Relaxed structures from a DFT study of atomic N adsorbed on bare Cu(100)

They can include metastable forms and reference structures, such as a clean host or a free molecule. Learned potentials proposed many of the starting structures, and made any amorphous part.

A slab (Cu64N), relaxed in rev-vdW-DF2 with the first 32 atoms held:
65
Lattice="10.204 0 0 0 10.204 0 0 0 22.2926" pbc="T T F"
Cu 1.276 1.276 5.067
Cu 3.826 1.276 5.067
Cu 6.378 1.276 5.067
Cu 8.928 1.276 5.067
Cu 1.276 3.826 5.067
Cu 3.826 3.826 5.067
Cu 6.378 3.826 5.067
Cu 8.928 3.826 5.067
Cu 1.276 6.378 5.067
Cu 3.826 6.378 5.067
Cu 6.378 6.378 5.067
Cu 8.928 6.378 5.067
Cu 1.276 8.928 5.067
Cu 3.826 8.928 5.067
Cu 6.378 8.928 5.067
Cu 8.928 8.928 5.067
Cu 0 0 6.87
Cu 2.551 0 6.87
Cu 5.102 0 6.87
Cu 7.653 0 6.87
Cu 0 2.551 6.87
Cu 2.551 2.551 6.87
Cu 5.102 2.551 6.87
Cu 7.653 2.551 6.87
Cu 0 5.102 6.87
Cu 2.551 5.102 6.87
Cu 5.102 5.102 6.87
Cu 7.653 5.102 6.87
Cu 0 7.653 6.87
Cu 2.551 7.653 6.87
Cu 5.102 7.653 6.87
Cu 7.653 7.653 6.87
Cu 1.276 1.267 8.67
Cu 3.829 1.277 8.696
Cu 6.378 1.27 8.684
Cu 8.927 1.277 8.697
Cu 1.276 3.826 8.678
Cu 3.822 3.826 8.684
Cu 6.378 3.826 8.675
Cu 8.934 3.827 8.685
Cu 1.276 6.386 8.67
Cu 3.829 6.376 8.697
Cu 6.378 6.382 8.684
Cu 8.927 6.376 8.697
Cu 1.276 8.929 8.694
Cu 3.818 8.929 8.671
Cu 6.378 8.928 8.678
Cu 8.938 8.929 8.671
Cu 0.014 2.539 10.437
Cu 2.537 2.539 10.436
Cu 0.014 5.115 10.437
Cu 2.537 5.114 10.436
Cu 0.001 7.654 10.445
Cu 2.549 7.654 10.445
Cu 5.091 7.667 10.437
Cu 7.666 7.668 10.437
Cu 0.002 10.203 10.445
Cu 2.55 10.203 10.445
Cu 5.091 10.19 10.436
Cu 7.666 10.19 10.437
Cu 5.053 2.503 10.517
Cu 7.702 2.501 10.52
Cu 5.053 5.151 10.517
Cu 7.702 5.152 10.52
N 6.379 3.827 10.867

A slab (Cu64N), relaxed in vdW-DF2 with the first 32 atoms held:
65
Lattice="10.6168 0 0 0 10.6168 0 0 0 23.1946" pbc="T T F"
Cu 1.327 1.327 5.271
Cu 3.981 1.327 5.271
Cu 6.636 1.327 5.271
Cu 9.289 1.327 5.271
Cu 1.327 3.981 5.271
Cu 3.981 3.981 5.271
Cu 6.636 3.981 5.271
Cu 9.289 3.981 5.271
Cu 1.327 6.636 5.271
Cu 3.981 6.636 5.271
Cu 6.636 6.636 5.271
Cu 9.289 6.636 5.271
Cu 1.327 9.289 5.271
Cu 3.981 9.289 5.271
Cu 6.636 9.289 5.271
Cu 9.289 9.289 5.271
Cu 0 0 7.148
Cu 2.655 0 7.148
Cu 5.308 0 7.148
Cu 7.963 0 7.148
Cu 0 2.655 7.148
Cu 2.655 2.655 7.148
Cu 5.308 2.655 7.148
Cu 7.963 2.655 7.148
Cu 0 5.308 7.148
Cu 2.655 5.308 7.148
Cu 5.308 5.308 7.148
Cu 7.963 5.308 7.148
Cu 0 7.963 7.148
Cu 2.655 7.963 7.148
Cu 5.308 7.963 7.148
Cu 7.963 7.963 7.148
Cu 1.327 1.318 9.016
Cu 6.636 1.312 9.027
Cu 1.327 3.981 9.035
Cu 3.966 3.981 9.027
Cu 6.636 3.981 8.997
Cu 9.305 3.982 9.028
Cu 1.327 6.645 9.016
Cu 6.636 6.65 9.027
Cu 1.327 9.29 9.039
Cu 3.973 9.29 9.017
Cu 6.636 9.289 9.035
Cu 9.3 9.29 9.017
Cu 3.989 1.334 9.052
Cu 9.283 1.334 9.053
Cu 3.989 6.629 9.053
Cu 9.283 6.629 9.053
Cu 0.01 2.635 10.853
Cu 2.645 2.635 10.852
Cu 5.253 2.599 10.949
Cu 0.01 5.329 10.853
Cu 2.645 5.328 10.852
Cu 5.253 5.364 10.949
Cu 0.006 7.969 10.852
Cu 2.648 7.969 10.852
Cu 5.29 7.972 10.853
Cu 7.983 7.973 10.853
Cu 0.007 10.611 10.852
Cu 2.649 10.611 10.852
Cu 5.29 10.607 10.852
Cu 7.983 10.607 10.853
Cu 8.019 2.597 10.953
Cu 8.019 5.365 10.953
N 6.637 3.982 11.191

A slab (Cu64N), relaxed in RPBE with the first 32 atoms held:
65
Lattice="10.3882 0 0 0 10.3882 0 0 0 22.6952" pbc="T T F"
Cu 1.299 1.299 5.158
Cu 3.895 1.299 5.158
Cu 6.493 1.299 5.158
Cu 9.089 1.299 5.158
Cu 1.299 3.895 5.158
Cu 3.895 3.895 5.158
Cu 6.493 3.895 5.158
Cu 9.089 3.895 5.158
Cu 1.299 6.493 5.158
Cu 3.895 6.493 5.158
Cu 6.493 6.493 5.158
Cu 9.089 6.493 5.158
Cu 1.299 9.089 5.158
Cu 3.895 9.089 5.158
Cu 6.493 9.089 5.158
Cu 9.089 9.089 5.158
Cu 0 0 6.994
Cu 2.598 0 6.994
Cu 5.194 0 6.994
Cu 7.792 0 6.994
Cu 0 2.598 6.994
Cu 2.598 2.598 6.994
Cu 5.194 2.598 6.994
Cu 7.792 2.598 6.994
Cu 0 5.194 6.994
Cu 2.598 5.194 6.994
Cu 5.194 5.194 6.994
Cu 7.792 5.194 6.994
Cu 0 7.792 6.994
Cu 2.598 7.792 6.994
Cu 5.194 7.792 6.994
Cu 7.792 7.792 6.994
Cu 1.299 1.291 8.828
Cu 6.493 1.291 8.838
Cu 1.299 3.895 8.838
Cu 3.888 3.895 8.838
Cu 6.493 3.895 8.829
Cu 9.097 3.896 8.839
Cu 1.299 6.501 8.828
Cu 6.493 6.5 8.838
Cu 3.888 9.091 8.829
Cu 6.493 9.089 8.838
Cu 9.099 9.091 8.829
Cu 3.9 1.303 8.856
Cu 9.086 1.303 8.857
Cu 3.9 6.489 8.857
Cu 9.086 6.489 8.857
Cu 1.299 9.091 8.851
Cu 0.002 -0.001 10.623
Cu 2.597 -0.001 10.623
Cu 0.011 2.584 10.616
Cu 2.587 2.584 10.615
Cu 0.011 5.208 10.616
Cu 2.587 5.207 10.615
Cu 0.001 7.793 10.623
Cu 2.596 7.793 10.623
Cu 5.182 7.801 10.616
Cu 7.805 7.803 10.616
Cu 5.182 10.377 10.615
Cu 7.805 10.377 10.616
Cu 5.155 2.559 10.697
Cu 7.831 2.557 10.7
Cu 5.155 5.233 10.697
Cu 7.831 5.234 10.7
N 6.494 3.896 11.069
